Relaxed structures from a DFT study of gaseous MoOF; name: fluorooxomolybdenum

They can include metastable forms and fragments. An ion may have rearranged or come apart. Learned potentials proposed many of the starting structures.

The neutral form of MoOF (1 F, 1 Mo and 1 O atoms, quartet), relaxed in ωB97X-D3(BJ):
3
pbc="F F F"
Mo -0.058 -0.342 0.228
O 1.556 -0.06 0.512
F -1.498 0.402 -0.74

The cation of MoOF (1 F, 1 Mo and 1 O atoms, charge +1, triplet), relaxed in ωB97X-D3(BJ):
3
pbc="F F F"
Mo 0.014 0.415 -0.275
O 0.546 0.778 1.203
F -0.56 -1.194 -0.928

The anion of MoOF (1 F, 1 Mo and 1 O atoms, charge -1, triplet), relaxed in ωB97X-D3(BJ):
3
pbc="F F F"
Mo -0.071 -0.207 0.32
O 1.608 -0.087 0.51
F -1.537 0.293 -0.83
